Relaxed crystal structures

Hg2TeF5 (Cm), relaxed in r2SCAN+rVV10:
{"group": "Cm", "cell": {"a": 5.144, "b": 10.443, "c": 5.482, "beta": 95.3}, "sites": [["Hg", "4b", 0, 0.2161, 0], ["Te", "2a", 0.4835, 0, 0.4847], ["F", "2a", 0.1798, 0, 0.2293], ["F", "2a", 0.2046, 0, 0.6846], ["F", "2a", 0.6806, 0, 0.8126], ["F", "4b", 0.4291, 0.1852, 0.5138]]}

Hg2TeF5 (P41212), relaxed in r2SCAN+rVV10:
{"group": "P4_12_12", "cell": {"a": 5.248, "c": 21.103}, "sites": [["Hg", "8b", 0.7446, 0.6426, 0.11], ["Te", "4a", 0.2203, 0.2203, 0], ["F", "4a", 0.4746, 0.4746, 0], ["F", "8b", 0.5319, 0.0078, 0.002], ["F", "8b", 0.2589, 0.2767, 0.0917]]}

Hg2PoF5 (P41212), relaxed in r2SCAN+rVV10:
{"group": "P4_12_12", "cell": {"a": 5.222, "c": 21.297}, "sites": [["Hg", "8b", 0.7391, 0.6564, 0.1083], ["Po", "4a", 0.2205, 0.2205, 0], ["F", "4a", 0.4901, 0.4901, 0], ["F", "8b", 0.5592, 1.0055, 0.0009], ["F", "8b", 0.2619, 0.2779, 0.0959]]}

Hg2TeF5 (C2), relaxed in r2SCAN+rVV10:
{"group": "C2", "cell": {"a": 7.683, "b": 7.636, "c": 15.775, "beta": 91.9}, "sites": [["Hg", "4c", 0.1359, 0.4735, 0.1594], ["Hg", "4c", 0.3889, 0.225, 0.1668], ["Hg", "4c", 0.3756, 0.1371, 0.4452], ["Te", "2a", 0, 0.0707, 0], ["Te", "4c", 0.8747, 0.1722, 0.3298], ["F", "2a", 0, 0.3169, 0], ["F", "4c", 0.252, 0.1162, -0.0002], ["F", "4c", 0.0083, 0.1143, 0.1241], ["F", "4c", 0.6325, 0.6289, 0.367], ["F", "4c", 0.3081, 0.4571, 0.3895], ["F", "4c", 0.6332, 0.2428, 0.3292], ["F", "4c", 0.8716, 0.255, 0.4421], ["F", "4c", 0.9265, 0.4223, 0.3132]]}

Hg2TeF5 (Cm), relaxed in r2SCAN+rVV10:
{"group": "Cm", "cell": {"a": 5.171, "b": 32.958, "c": 10.186, "beta": 85.71}, "sites": [["Hg", "4b", 0, 0.0615, 0.0094], ["Hg", "4b", -0.0035, 0.0866, 0.2607], ["Hg", "4b", -0.028, 0.083, 0.5203], ["Hg", "4b", 0.0602, 0.1033, 0.7689], ["Hg", "4b", -0.0856, 0.2406, 0.7782], ["Hg", "4b", 0.0579, 0.2364, 0.2547], ["Te", "2a", 0.4825, 0, 0.7231], ["Te", "2a", 0.5366, 0, 0.2954], ["Te", "4b", 0.4834, 0.1763, 0.4853], ["Te", "4b", 0.5455, 0.1589, 0.04], ["F", "2a", 0.7682, 0, 0.8281], ["F", "2a", 0.2915, 0, 0.9033], ["F", "2a", 0.7659, 0, 0.5817], ["F", "4b", 0.5452, 0.0588, 0.735], ["F", "2a", 0.2233, 0, 0.2105], ["F", "2a", 0.68, 0, 0.1099], ["F", "2a", 0.2813, 0, 0.4489], ["F", "4b", 0.4799, 0.0589, 0.277], ["F", "4b", 0.7799, 0.1669, 0.5776], ["F", "4b", 0.3139, 0.1756, 0.6635], ["F", "4b", 0.756, 0.1714, 0.3347], ["F", "4b", 0.4784, 0.1168, 0.4917], ["F", "4b", 0.6033, 0.2323, 0.5145], ["F", "4b", 0.2424, 0.1612, 0.9478], ["F", "4b", 0.7133, 0.1627, 0.8616], ["F", "4b", 0.2688, 0.1579, 0.1899], ["F", "4b", 0.4933, 0.1011, 0.0071], ["F", "4b", 0.4949, 0.2183, 0.0285]]}

Hg2TeF5 (Cm), relaxed in LDA:
{"group": "Cm", "cell": {"a": 5.129, "b": 33.046, "c": 9.932, "beta": 82.95}, "sites": [["Hg", "4b", 0, 0.0622, 0.0094], ["Hg", "4b", -0.0023, 0.0849, 0.265], ["Hg", "4b", -0.069, 0.0827, 0.5309], ["Hg", "4b", 0.0427, 0.1039, 0.7759], ["Hg", "4b", -0.2918, 0.2424, 0.787], ["Hg", "4b", 0.0551, 0.2376, 0.2688], ["Te", "2a", 0.4488, 0, 0.7093], ["Te", "2a", 0.5359, 0, 0.2901], ["Te", "4b", 0.4503, 0.1739, 0.4875], ["Te", "4b", 0.5419, 0.1567, 0.0528], ["F", "2a", 0.7349, 0, 0.8107], ["F", "2a", 0.2478, 0, 0.9001], ["F", "2a", 0.7364, 0, 0.5569], ["F", "4b", 0.5148, 0.059, 0.7144], ["F", "2a", 0.2287, 0, 0.2015], ["F", "2a", 0.705, 0, 0.0964], ["F", "2a", 0.2663, 0, 0.4499], ["F", "4b", 0.4754, 0.0587, 0.2744], ["F", "4b", 0.7522, 0.1648, 0.5749], ["F", "4b", 0.2754, 0.169, 0.6748], ["F", "4b", 0.7304, 0.1735, 0.3271], ["F", "4b", 0.4589, 0.1147, 0.4821], ["F", "4b", 0.5518, 0.2301, 0.53], ["F", "4b", 0.2366, 0.1596, 0.9644], ["F", "4b", 0.7175, 0.1634, 0.8656], ["F", "4b", 0.2609, 0.1549, 0.2131], ["F", "4b", 0.495, 0.0992, 0.0121], ["F", "4b", 0.491, 0.2163, 0.0471]]}

Hg2TeF5 (Cm), relaxed in r2SCAN+rVV10:
{"group": "Cm", "cell": {"a": 5.067, "b": 38.306, "c": 9.54, "beta": 78.14}, "sites": [["Hg", "4b", 0, 0.0517, 0.0094], ["Hg", "4b", -0.2085, 0.0992, 0.2472], ["Hg", "4b", -0.0827, 0.0976, 0.5038], ["Hg", "4b", -0.0085, 0.0842, 0.7611], ["Hg", "4b", -0.4201, 0.2392, 0.7445], ["Hg", "4b", -0.1389, 0.2374, 0.1369], ["Te", "2a", 0.5582, 0, 0.6916], ["Te", "2a", 0.3172, 0, 0.3027], ["Te", "4b", 0.2311, 0.1901, 0.4165], ["Te", "4b", 0.3777, 0.1529, -0.0069], ["F", "2a", 0.7759, 0, 0.8395], ["F", "2a", 0.2911, 0, 0.8621], ["F", "2a", 0.6471, 0, 0.3778], ["F", "4b", 0.4922, 0.0507, 0.7191], ["F", "2a", 0.0802, 0, 0.1539], ["F", "2a", 0.5702, 0, 0.1291], ["F", "2a", 0.228, 0, 0.6102], ["F", "4b", 0.3578, 0.0512, 0.273], ["F", "4b", 0.9202, 0.1688, 0.5257], ["F", "4b", 0.3238, 0.1912, 0.6052], ["F", "4b", 0.0159, 0.1809, 0.2643], ["F", "4b", 0.3383, 0.1292, 0.8163], ["F", "4b", 0.4968, 0.2685, 0.4622], ["F", "4b", 0.2166, 0.1963, 0.9399], ["F", "4b", 0.6784, 0.1705, 0.8646], ["F", "4b", 0.3402, 0.1398, 0.393], ["F", "4b", 0.6471, 0.1159, 0.0167], ["F", "4b", 0.5576, 0.1798, 0.1246]]}

Hg2TeF5 (Fmm2), relaxed in r2SCAN+rVV10:
{"group": "Fmm2", "cell": {"a": 5.33, "b": 14.491, "c": 6.801}, "sites": [["Hg", "8c", 0, 0.2254, 0], ["Te", "4a", 0, 0, 0.3212], ["F", "4a", 0, 0, 0.0434], ["F", "16e", 0.2469, 0.0983, 0.26]]}
